Relaxed surfaces of SiGa4Ir5O20 (Cmmm)

Miller indices refer to the conventional cell with roughly a = 6.4 Å, b = 6.3 Å, c = 15.3 Å. A slab's termination, or an adsorbate's site, needn't be the most stable one. Unless it was free, the lattice is the bulk crystal's, which may come from another functional.

A (100) slab with O added as an adsorbate (16 Ga, 20 Ir, 81 O and 4 Si atoms), relaxed in RPBE with the first 89 atoms held:
121
Lattice="6.4347 0 0 0 15.0427 0 0 0 27.4083" pbc="T T F"
O 0 0 5.855
O 0 5.971 6.149
O 0 9.072 6.149
O 0 2.865 6.164
O 0 12.178 6.164
Ir 0 1.304 7.314
O 2.067 1.306 7.286
O 4.368 1.306 7.286
Ir 0 4.428 7.329
O 2.003 4.438 7.309
O 4.431 4.438 7.309
Ir 0 7.521 7.336
O 2 7.521 7.328
O 4.434 7.521 7.328
Ir 0 10.615 7.329
O 2.003 10.605 7.309
O 4.431 10.605 7.309
Ir 0 13.739 7.314
O 2.067 13.737 7.286
O 4.368 13.737 7.286
Si 3.217 0 7.607
Ga 3.217 2.933 7.59
Ga 3.217 5.986 7.613
Ga 3.217 9.057 7.613
Ga 3.217 12.11 7.59
O 0 2.868 8.569
O 0 5.963 8.592
O 0 9.079 8.592
O 0 12.174 8.569
O 0 0 8.821
O 3.217 0 9.323
O 3.217 2.881 9.546
O 3.217 12.161 9.546
O 3.217 5.978 9.574
O 3.217 9.065 9.574
Ga 0 2.926 10.681
Ga 0 5.984 10.708
Ga 0 9.059 10.708
Ga 0 12.117 10.681
Si 0 0 10.805
O 1.184 1.331 10.755
O 5.251 1.331 10.755
Ir 3.217 1.367 10.817
O 1.251 4.433 10.754
Ir 3.217 4.432 10.818
O 5.184 4.433 10.754
O 1.249 7.521 10.761
Ir 3.217 7.521 10.827
O 5.186 7.521 10.761
O 1.251 10.609 10.754
Ir 3.217 10.611 10.818
O 5.184 10.609 10.754
O 1.184 13.711 10.755
Ir 3.217 13.676 10.817
O 5.251 13.711 10.755
O 3.217 2.883 12.053
O 3.217 5.974 12.054
O 3.217 9.069 12.054
O 3.217 12.159 12.053
O 3.217 0 12.276
O 0 0 12.633
O 0 2.883 12.856
O 0 5.974 12.854
O 0 9.069 12.854
O 0 12.159 12.856
Si 3.217 0 14.103
Ir 0 1.367 14.092
Ir 0 4.432 14.09
Ir 0 7.521 14.081
O 1.969 7.521 14.148
O 4.466 7.521 14.148
Ir 0 10.611 14.09
Ir 0 13.676 14.092
O 2.033 1.331 14.154
O 4.401 1.331 14.154
Ga 3.217 2.926 14.228
O 1.967 4.433 14.155
O 4.468 4.433 14.155
Ga 3.217 5.984 14.2
Ga 3.217 9.059 14.2
O 1.967 10.609 14.155
O 4.468 10.609 14.155
Ga 3.217 12.117 14.228
O 2.033 13.711 14.154
O 4.401 13.711 14.154
O 0 5.978 15.335
O 0 9.065 15.335
O 0 2.882 15.363
O 0 12.161 15.363
O 6.429 0.001 15.583
O 3.2 15.04 16.066
O 3.214 2.85 16.307
O 3.197 12.179 16.347
O 3.184 5.969 16.44
O 3.198 9.009 16.397
Si 6.414 0.01 17.298
Ga 6.365 2.945 17.31
Ga 6.373 6.015 17.303
Ga 6.431 9.094 17.289
Ga 6.409 12.132 17.317
O 5.225 7.593 17.449
O 1.118 1.313 17.618
Ir 3.183 1.291 17.58
O 5.251 1.308 17.616
O 1.151 4.438 17.606
Ir 3.144 4.381 17.597
O 5.155 4.45 17.646
O 1.203 7.558 17.645
O 1.196 10.634 17.608
Ir 3.194 10.645 17.615
O 5.196 10.634 17.597
O 1.127 13.749 17.624
Ir 3.193 13.756 17.586
O 5.261 13.753 17.618
Ir 3.201 7.57 17.697
O 3.161 2.838 18.738
O 3.207 9.171 18.843
O 3.197 12.217 18.762
O 2.852 5.866 19.011
O 3.182 0.012 19.052
O 3.965 6.613 19.336

A (100) slab with O added as an adsorbate (16 Ga, 20 Ir, 81 O and 4 Si atoms, net moment 1 μB), relaxed in RPBE with the first 89 atoms held:
121
Lattice="6.4347 0 0 0 15.0427 0 0 0 27.4083" pbc="T T F"
O 0 0 5.855
O 0 5.971 6.149
O 0 9.072 6.149
O 0 2.865 6.164
O 0 12.178 6.164
Ir 0 1.304 7.314
O 2.067 1.306 7.286
O 4.368 1.306 7.286
Ir 0 4.428 7.329
O 2.003 4.438 7.309
O 4.431 4.438 7.309
Ir 0 7.521 7.336
O 2 7.521 7.328
O 4.434 7.521 7.328
Ir 0 10.615 7.329
O 2.003 10.605 7.309
O 4.431 10.605 7.309
Ir 0 13.739 7.314
O 2.067 13.737 7.286
O 4.368 13.737 7.286
Si 3.217 0 7.607
Ga 3.217 2.933 7.59
Ga 3.217 5.986 7.613
Ga 3.217 9.057 7.613
Ga 3.217 12.11 7.59
O 0 2.868 8.569
O 0 5.963 8.592
O 0 9.079 8.592
O 0 12.174 8.569
O 0 0 8.821
O 3.217 0 9.323
O 3.217 2.881 9.546
O 3.217 12.161 9.546
O 3.217 5.978 9.574
O 3.217 9.065 9.574
Ga 0 2.926 10.681
Ga 0 5.984 10.708
Ga 0 9.059 10.708
Ga 0 12.117 10.681
Si 0 0 10.805
O 1.184 1.331 10.755
O 5.251 1.331 10.755
Ir 3.217 1.367 10.817
O 1.251 4.433 10.754
Ir 3.217 4.432 10.818
O 5.184 4.433 10.754
O 1.249 7.521 10.761
Ir 3.217 7.521 10.827
O 5.186 7.521 10.761
O 1.251 10.609 10.754
Ir 3.217 10.611 10.818
O 5.184 10.609 10.754
O 1.184 13.711 10.755
Ir 3.217 13.676 10.817
O 5.251 13.711 10.755
O 3.217 2.883 12.053
O 3.217 5.974 12.054
O 3.217 9.069 12.054
O 3.217 12.159 12.053
O 3.217 0 12.276
O 0 0 12.633
O 0 2.883 12.856
O 0 5.974 12.854
O 0 9.069 12.854
O 0 12.159 12.856
Si 3.217 0 14.103
Ir 0 1.367 14.092
Ir 0 4.432 14.09
Ir 0 7.521 14.081
O 1.969 7.521 14.148
O 4.466 7.521 14.148
Ir 0 10.611 14.09
Ir 0 13.676 14.092
O 2.033 1.331 14.154
O 4.401 1.331 14.154
Ga 3.217 2.926 14.228
O 1.967 4.433 14.155
O 4.468 4.433 14.155
Ga 3.217 5.984 14.2
Ga 3.217 9.059 14.2
O 1.967 10.609 14.155
O 4.468 10.609 14.155
Ga 3.217 12.117 14.228
O 2.033 13.711 14.154
O 4.401 13.711 14.154
O 0 5.978 15.335
O 0 9.065 15.335
O 0 2.882 15.363
O 0 12.161 15.363
O 0 0 15.49
O 3.217 0 16.116
O 3.217 2.877 16.344
O 3.217 5.965 16.315
O 3.217 9.078 16.315
O 3.217 12.166 16.344
Ga 0 2.916 17.312
Ga 0 5.984 17.296
Ga 0 9.059 17.296
Ga 0 12.127 17.312
O 1.174 1.331 17.623
Ir 3.217 1.317 17.616
O 5.261 1.331 17.623
O 1.215 4.44 17.59
Ir 3.217 4.435 17.583
O 5.219 4.44 17.59
O 1.218 7.521 17.578
Ir 3.217 7.521 17.573
O 5.217 7.521 17.578
O 1.215 10.603 17.59
Ir 3.217 10.607 17.583
O 5.219 10.603 17.59
O 1.174 13.711 17.623
Ir 3.217 13.726 17.616
O 5.261 13.711 17.623
Si 0 0 17.975
O 3.217 2.88 18.747
O 3.217 12.163 18.747
O 3.217 5.976 18.763
O 3.217 9.066 18.763
O 3.217 0 19.055
O 0 0 19.624

A (100) slab with O added as an adsorbate (16 Ga, 20 Ir, 81 O and 4 Si atoms, net moment 0.8 μB), relaxed in RPBE with the first 89 atoms held:
121
Lattice="6.4347 0 0 0 15.0427 0 0 0 27.4083" pbc="T T F"
O 0 0 5.855
O 0 5.971 6.149
O 0 9.072 6.149
O 0 2.865 6.164
O 0 12.178 6.164
Ir 0 1.304 7.314
O 2.067 1.306 7.286
O 4.368 1.306 7.286
Ir 0 4.428 7.329
O 2.003 4.438 7.309
O 4.431 4.438 7.309
Ir 0 7.521 7.336
O 2 7.521 7.328
O 4.434 7.521 7.328
Ir 0 10.615 7.329
O 2.003 10.605 7.309
O 4.431 10.605 7.309
Ir 0 13.739 7.314
O 2.067 13.737 7.286
O 4.368 13.737 7.286
Si 3.217 0 7.607
Ga 3.217 2.933 7.59
Ga 3.217 5.986 7.613
Ga 3.217 9.057 7.613
Ga 3.217 12.11 7.59
O 0 2.868 8.569
O 0 5.963 8.592
O 0 9.079 8.592
O 0 12.174 8.569
O 0 0 8.821
O 3.217 0 9.323
O 3.217 2.881 9.546
O 3.217 12.161 9.546
O 3.217 5.978 9.574
O 3.217 9.065 9.574
Ga 0 2.926 10.681
Ga 0 5.984 10.708
Ga 0 9.059 10.708
Ga 0 12.117 10.681
Si 0 0 10.805
O 1.184 1.331 10.755
O 5.251 1.331 10.755
Ir 3.217 1.367 10.817
O 1.251 4.433 10.754
Ir 3.217 4.432 10.818
O 5.184 4.433 10.754
O 1.249 7.521 10.761
Ir 3.217 7.521 10.827
O 5.186 7.521 10.761
O 1.251 10.609 10.754
Ir 3.217 10.611 10.818
O 5.184 10.609 10.754
O 1.184 13.711 10.755
Ir 3.217 13.676 10.817
O 5.251 13.711 10.755
O 3.217 2.883 12.053
O 3.217 5.974 12.054
O 3.217 9.069 12.054
O 3.217 12.159 12.053
O 3.217 0 12.276
O 0 0 12.633
O 0 2.883 12.856
O 0 5.974 12.854
O 0 9.069 12.854
O 0 12.159 12.856
Si 3.217 0 14.103
Ir 0 1.367 14.092
Ir 0 4.432 14.09
Ir 0 7.521 14.081
O 1.969 7.521 14.148
O 4.466 7.521 14.148
Ir 0 10.611 14.09
Ir 0 13.676 14.092
O 2.033 1.331 14.154
O 4.401 1.331 14.154
Ga 3.217 2.926 14.228
O 1.967 4.433 14.155
O 4.468 4.433 14.155
Ga 3.217 5.984 14.2
Ga 3.217 9.059 14.2
O 1.967 10.609 14.155
O 4.468 10.609 14.155
Ga 3.217 12.117 14.228
O 2.033 13.711 14.154
O 4.401 13.711 14.154
O 0 5.978 15.335
O 0 9.065 15.335
O 0 2.882 15.363
O 0 12.161 15.363
O 0.016 0.004 15.586
O 3.223 15.033 16.053
O 3.237 9.079 16.318
O 3.241 12.181 16.332
O 3.254 2.867 16.445
O 3.229 5.896 16.41
Si 0.053 0.009 17.301
Ga 0.053 2.956 17.313
Ga 0.01 6.024 17.289
Ga 0.03 9.082 17.289
Ga 0.028 12.124 17.315
O 1.207 4.506 17.48
O 1.208 1.309 17.636
Ir 3.286 1.264 17.599
O 5.341 1.307 17.635
O 5.241 7.55 17.592
O 1.244 7.55 17.572
Ir 3.244 7.552 17.606
O 1.241 10.624 17.594
Ir 3.246 10.631 17.57
O 5.247 10.62 17.598
O 1.191 13.743 17.62
Ir 3.256 13.749 17.584
O 5.325 13.747 17.62
Ir 3.235 4.47 17.712
O 5.229 4.468 17.669
O 3.254 12.196 18.735
O 3.227 6.073 18.839
O 3.234 9.112 18.764
O 3.577 2.731 19.025
O 3.278 15.008 19.061
O 2.47 3.493 19.342

A (100) slab with O added as an adsorbate (16 Ga, 20 Ir, 81 O and 4 Si atoms, net moment 0.1 μB), relaxed in RPBE with the first 89 atoms held:
121
Lattice="6.4347 0 0 0 15.0427 0 0 0 27.4083" pbc="T T F"
O 0 0 5.855
O 0 5.971 6.149
O 0 9.072 6.149
O 0 2.865 6.164
O 0 12.178 6.164
Ir 0 1.304 7.314
O 2.067 1.306 7.286
O 4.368 1.306 7.286
Ir 0 4.428 7.329
O 2.003 4.438 7.309
O 4.431 4.438 7.309
Ir 0 7.521 7.336
O 2 7.521 7.328
O 4.434 7.521 7.328
Ir 0 10.615 7.329
O 2.003 10.605 7.309
O 4.431 10.605 7.309
Ir 0 13.739 7.314
O 2.067 13.737 7.286
O 4.368 13.737 7.286
Si 3.217 0 7.607
Ga 3.217 2.933 7.59
Ga 3.217 5.986 7.613
Ga 3.217 9.057 7.613
Ga 3.217 12.11 7.59
O 0 2.868 8.569
O 0 5.963 8.592
O 0 9.079 8.592
O 0 12.174 8.569
O 0 0 8.821
O 3.217 0 9.323
O 3.217 2.881 9.546
O 3.217 12.161 9.546
O 3.217 5.978 9.574
O 3.217 9.065 9.574
Ga 0 2.926 10.681
Ga 0 5.984 10.708
Ga 0 9.059 10.708
Ga 0 12.117 10.681
Si 0 0 10.805
O 1.184 1.331 10.755
O 5.251 1.331 10.755
Ir 3.217 1.367 10.817
O 1.251 4.433 10.754
Ir 3.217 4.432 10.818
O 5.184 4.433 10.754
O 1.249 7.521 10.761
Ir 3.217 7.521 10.827
O 5.186 7.521 10.761
O 1.251 10.609 10.754
Ir 3.217 10.611 10.818
O 5.184 10.609 10.754
O 1.184 13.711 10.755
Ir 3.217 13.676 10.817
O 5.251 13.711 10.755
O 3.217 2.883 12.053
O 3.217 5.974 12.054
O 3.217 9.069 12.054
O 3.217 12.159 12.053
O 3.217 0 12.276
O 0 0 12.633
O 0 2.883 12.856
O 0 5.974 12.854
O 0 9.069 12.854
O 0 12.159 12.856
Si 3.217 0 14.103
Ir 0 1.367 14.092
Ir 0 4.432 14.09
Ir 0 7.521 14.081
O 1.969 7.521 14.148
O 4.466 7.521 14.148
Ir 0 10.611 14.09
Ir 0 13.676 14.092
O 2.033 1.331 14.154
O 4.401 1.331 14.154
Ga 3.217 2.926 14.228
O 1.967 4.433 14.155
O 4.468 4.433 14.155
Ga 3.217 5.984 14.2
Ga 3.217 9.059 14.2
O 1.967 10.609 14.155
O 4.468 10.609 14.155
Ga 3.217 12.117 14.228
O 2.033 13.711 14.154
O 4.401 13.711 14.154
O 0 5.978 15.335
O 0 9.065 15.335
O 0 2.882 15.363
O 0 12.161 15.363
O 0 15.041 15.577
O 3.217 15.038 16.041
O 3.217 2.873 16.313
O 3.217 9.06 16.298
O 3.217 12.198 16.297
O 3.217 5.962 16.557
Ga 0 2.92 17.312
Ga 0 5.991 17.306
Ga 0 9.073 17.291
Ga 0 12.12 17.309
Si 0 15.038 17.289
Ir 3.217 10.654 17.544
O 1.152 1.293 17.605
Ir 3.217 1.27 17.563
O 5.282 1.293 17.605
O 1.216 4.411 17.635
O 5.219 4.411 17.635
O 1.215 7.551 17.621
O 5.22 7.551 17.621
O 1.217 10.625 17.575
O 5.218 10.625 17.575
O 1.151 13.739 17.606
O 5.284 13.739 17.606
Ir 3.217 13.751 17.559
Ir 3.217 4.336 17.712
Ir 3.217 7.612 17.712
O 3.217 12.202 18.716
O 3.217 2.735 18.787
O 3.217 9.208 18.793
O 3.217 15.019 19.036
O 3.217 5.297 19.372
O 3.217 6.659 19.369

A (100) slab with Cl added as an adsorbate (1 Cl, 16 Ga, 20 Ir, 80 O and 4 Si atoms, net moment 0.6 μB), relaxed in RPBE with the first 89 atoms held:
121
Lattice="6.4347 0 0 0 15.0427 0 0 0 27.4083" pbc="T T F"
O 0 0 5.855
O 0 5.971 6.149
O 0 9.072 6.149
O 0 2.865 6.164
O 0 12.178 6.164
Ir 0 1.304 7.314
O 2.067 1.306 7.286
O 4.368 1.306 7.286
Ir 0 4.428 7.329
O 2.003 4.438 7.309
O 4.431 4.438 7.309
Ir 0 7.521 7.336
O 2 7.521 7.328
O 4.434 7.521 7.328
Ir 0 10.615 7.329
O 2.003 10.605 7.309
O 4.431 10.605 7.309
Ir 0 13.739 7.314
O 2.067 13.737 7.286
O 4.368 13.737 7.286
Si 3.217 0 7.607
Ga 3.217 2.933 7.59
Ga 3.217 5.986 7.613
Ga 3.217 9.057 7.613
Ga 3.217 12.11 7.59
O 0 2.868 8.569
O 0 5.963 8.592
O 0 9.079 8.592
O 0 12.174 8.569
O 0 0 8.821
O 3.217 0 9.323
O 3.217 2.881 9.546
O 3.217 12.161 9.546
O 3.217 5.978 9.574
O 3.217 9.065 9.574
Ga 0 2.926 10.681
Ga 0 5.984 10.708
Ga 0 9.059 10.708
Ga 0 12.117 10.681
Si 0 0 10.805
O 1.184 1.331 10.755
O 5.251 1.331 10.755
Ir 3.217 1.367 10.817
O 1.251 4.433 10.754
Ir 3.217 4.432 10.818
O 5.184 4.433 10.754
O 1.249 7.521 10.761
Ir 3.217 7.521 10.827
O 5.186 7.521 10.761
O 1.251 10.609 10.754
Ir 3.217 10.611 10.818
O 5.184 10.609 10.754
O 1.184 13.711 10.755
Ir 3.217 13.676 10.817
O 5.251 13.711 10.755
O 3.217 2.883 12.053
O 3.217 5.974 12.054
O 3.217 9.069 12.054
O 3.217 12.159 12.053
O 3.217 0 12.276
O 0 0 12.633
O 0 2.883 12.856
O 0 5.974 12.854
O 0 9.069 12.854
O 0 12.159 12.856
Si 3.217 0 14.103
Ir 0 1.367 14.092
Ir 0 4.432 14.09
Ir 0 7.521 14.081
O 1.969 7.521 14.148
O 4.466 7.521 14.148
Ir 0 10.611 14.09
Ir 0 13.676 14.092
O 2.033 1.331 14.154
O 4.401 1.331 14.154
Ga 3.217 2.926 14.228
O 1.967 4.433 14.155
O 4.468 4.433 14.155
Ga 3.217 5.984 14.2
Ga 3.217 9.059 14.2
O 1.967 10.609 14.155
O 4.468 10.609 14.155
Ga 3.217 12.117 14.228
O 2.033 13.711 14.154
O 4.401 13.711 14.154
O 0 5.978 15.335
O 0 9.065 15.335
O 0 2.882 15.363
O 0 12.161 15.363
O 0 0.005 15.581
O 3.217 0.001 16.095
O 3.217 2.869 16.346
O 3.217 5.961 16.314
O 3.217 9.079 16.313
O 3.217 12.17 16.337
Si 0 0.02 17.302
Ga 0 5.963 17.29
Ga 0 9.052 17.296
Ga 0 12.115 17.322
O 1.159 1.293 17.631
Ir 3.217 1.304 17.602
O 5.276 1.293 17.631
O 1.232 4.446 17.596
Ir 3.217 4.429 17.581
O 5.203 4.446 17.596
O 1.219 7.517 17.569
Ir 3.217 7.521 17.569
O 5.216 7.517 17.569
O 1.214 10.603 17.596
Ir 3.217 10.612 17.577
O 5.22 10.603 17.596
O 1.15 13.733 17.609
Ir 3.217 13.734 17.593
O 5.284 13.733 17.609
Ga 0 2.935 18.081
O 3.217 2.865 18.74
O 3.217 12.174 18.737
O 3.217 5.975 18.759
O 3.217 9.069 18.755
O 3.217 15.036 19.05
Cl 0 2.95 20.273

A (100) slab with Cl added as an adsorbate (1 Cl, 16 Ga, 20 Ir, 80 O and 4 Si atoms, net moment 0.1 μB), relaxed in RPBE with the first 89 atoms held:
121
Lattice="6.4347 0 0 0 15.0427 0 0 0 27.4083" pbc="T T F"
O 0 0 5.855
O 0 5.971 6.149
O 0 9.072 6.149
O 0 2.865 6.164
O 0 12.178 6.164
Ir 0 1.304 7.314
O 2.067 1.306 7.286
O 4.368 1.306 7.286
Ir 0 4.428 7.329
O 2.003 4.438 7.309
O 4.431 4.438 7.309
Ir 0 7.521 7.336
O 2 7.521 7.328
O 4.434 7.521 7.328
Ir 0 10.615 7.329
O 2.003 10.605 7.309
O 4.431 10.605 7.309
Ir 0 13.739 7.314
O 2.067 13.737 7.286
O 4.368 13.737 7.286
Si 3.217 0 7.607
Ga 3.217 2.933 7.59
Ga 3.217 5.986 7.613
Ga 3.217 9.057 7.613
Ga 3.217 12.11 7.59
O 0 2.868 8.569
O 0 5.963 8.592
O 0 9.079 8.592
O 0 12.174 8.569
O 0 0 8.821
O 3.217 0 9.323
O 3.217 2.881 9.546
O 3.217 12.161 9.546
O 3.217 5.978 9.574
O 3.217 9.065 9.574
Ga 0 2.926 10.681
Ga 0 5.984 10.708
Ga 0 9.059 10.708
Ga 0 12.117 10.681
Si 0 0 10.805
O 1.184 1.331 10.755
O 5.251 1.331 10.755
Ir 3.217 1.367 10.817
O 1.251 4.433 10.754
Ir 3.217 4.432 10.818
O 5.184 4.433 10.754
O 1.249 7.521 10.761
Ir 3.217 7.521 10.827
O 5.186 7.521 10.761
O 1.251 10.609 10.754
Ir 3.217 10.611 10.818
O 5.184 10.609 10.754
O 1.184 13.711 10.755
Ir 3.217 13.676 10.817
O 5.251 13.711 10.755
O 3.217 2.883 12.053
O 3.217 5.974 12.054
O 3.217 9.069 12.054
O 3.217 12.159 12.053
O 3.217 0 12.276
O 0 0 12.633
O 0 2.883 12.856
O 0 5.974 12.854
O 0 9.069 12.854
O 0 12.159 12.856
Si 3.217 0 14.103
Ir 0 1.367 14.092
Ir 0 4.432 14.09
Ir 0 7.521 14.081
O 1.969 7.521 14.148
O 4.466 7.521 14.148
Ir 0 10.611 14.09
Ir 0 13.676 14.092
O 2.033 1.331 14.154
O 4.401 1.331 14.154
Ga 3.217 2.926 14.228
O 1.967 4.433 14.155
O 4.468 4.433 14.155
Ga 3.217 5.984 14.2
Ga 3.217 9.059 14.2
O 1.967 10.609 14.155
O 4.468 10.609 14.155
Ga 3.217 12.117 14.228
O 2.033 13.711 14.154
O 4.401 13.711 14.154
O 0 5.978 15.335
O 0 9.065 15.335
O 0 2.882 15.363
O 0 12.161 15.363
O 0 0 15.492
O 3.217 0 16.111
O 3.217 2.87 16.346
O 3.217 5.963 16.316
O 3.217 9.08 16.316
O 3.217 12.173 16.346
Ga 0 2.912 17.31
Ga 0 5.982 17.296
Ga 0 9.061 17.296
Ga 0 12.131 17.31
O 1.165 1.323 17.633
Ir 3.217 1.311 17.613
O 5.27 1.323 17.633
O 1.215 4.436 17.591
Ir 3.217 4.431 17.582
O 5.22 4.436 17.591
O 1.218 7.521 17.578
Ir 3.217 7.521 17.572
O 5.217 7.521 17.578
O 1.215 10.607 17.591
Ir 3.217 10.612 17.582
O 5.22 10.607 17.591
O 1.165 13.719 17.633
Ir 3.217 13.732 17.613
O 5.27 13.719 17.633
Si 0 0 17.956
O 3.217 2.874 18.748
O 3.217 12.169 18.748
O 3.217 5.974 18.76
O 3.217 9.069 18.76
O 3.217 0 19.059
Cl 0 0 20.061

A (100) slab (16 Ga, 20 Ir, 80 O and 4 Si atoms), relaxed in RPBE with the first 89 atoms held:
120
Lattice="6.4347 0 0 0 15.0427 0 0 0 27.4083" pbc="T T F"
O 0 0 5.855
O 0 5.971 6.149
O 0 9.072 6.149
O 0 2.865 6.164
O 0 12.178 6.164
Ir 0 1.304 7.314
O 2.067 1.306 7.286
O 4.368 1.306 7.286
Ir 0 4.428 7.329
O 2.003 4.438 7.309
O 4.431 4.438 7.309
Ir 0 7.521 7.336
O 2 7.521 7.328
O 4.434 7.521 7.328
Ir 0 10.615 7.329
O 2.003 10.605 7.309
O 4.431 10.605 7.309
Ir 0 13.739 7.314
O 2.067 13.737 7.286
O 4.368 13.737 7.286
Si 3.217 0 7.607
Ga 3.217 2.933 7.59
Ga 3.217 5.986 7.613
Ga 3.217 9.057 7.613
Ga 3.217 12.11 7.59
O 0 2.868 8.569
O 0 5.963 8.592
O 0 9.079 8.592
O 0 12.174 8.569
O 0 0 8.821
O 3.217 0 9.323
O 3.217 2.881 9.546
O 3.217 12.161 9.546
O 3.217 5.978 9.574
O 3.217 9.065 9.574
Ga 0 2.926 10.681
Ga 0 5.984 10.708
Ga 0 9.059 10.708
Ga 0 12.117 10.681
Si 0 0 10.805
O 1.184 1.331 10.755
O 5.251 1.331 10.755
Ir 3.217 1.367 10.817
O 1.251 4.433 10.754
Ir 3.217 4.432 10.818
O 5.184 4.433 10.754
O 1.249 7.521 10.761
Ir 3.217 7.521 10.827
O 5.186 7.521 10.761
O 1.251 10.609 10.754
Ir 3.217 10.611 10.818
O 5.184 10.609 10.754
O 1.184 13.711 10.755
Ir 3.217 13.676 10.817
O 5.251 13.711 10.755
O 3.217 2.883 12.053
O 3.217 5.974 12.054
O 3.217 9.069 12.054
O 3.217 12.159 12.053
O 3.217 0 12.276
O 0 0 12.633
O 0 2.883 12.856
O 0 5.974 12.854
O 0 9.069 12.854
O 0 12.159 12.856
Si 3.217 0 14.103
Ir 0 1.367 14.092
Ir 0 4.432 14.09
Ir 0 7.521 14.081
O 1.969 7.521 14.148
O 4.466 7.521 14.148
Ir 0 10.611 14.09
Ir 0 13.676 14.092
O 2.033 1.331 14.154
O 4.401 1.331 14.154
Ga 3.217 2.926 14.228
O 1.967 4.433 14.155
O 4.468 4.433 14.155
Ga 3.217 5.984 14.2
Ga 3.217 9.059 14.2
O 1.967 10.609 14.155
O 4.468 10.609 14.155
Ga 3.217 12.117 14.228
O 2.033 13.711 14.154
O 4.401 13.711 14.154
O 0 5.978 15.335
O 0 9.065 15.335
O 0 2.882 15.363
O 0 12.161 15.363
O 0 0.001 15.586
O 3.217 0 16.088
O 3.217 2.869 16.341
O 3.217 5.962 16.316
O 3.217 9.079 16.316
O 3.217 12.174 16.34
Si 0 -0.001 17.302
Ga 0 2.931 17.32
Ga 0 5.984 17.296
Ga 0 9.056 17.296
Ga 0 12.11 17.318
O 1.151 1.305 17.625
Ir 3.217 1.302 17.597
O 5.284 1.305 17.625
O 1.214 4.437 17.601
Ir 3.217 4.427 17.581
O 5.221 4.437 17.601
O 1.217 7.52 17.58
Ir 3.217 7.521 17.572
O 5.217 7.52 17.58
O 1.214 10.604 17.6
Ir 3.217 10.614 17.58
O 5.221 10.604 17.6
O 1.151 13.736 17.622
Ir 3.217 13.739 17.595
O 5.284 13.736 17.622
O 3.217 2.864 18.746
O 3.217 12.177 18.745
O 3.217 5.97 18.761
O 3.217 9.071 18.761
O 3.217 15.041 19.055
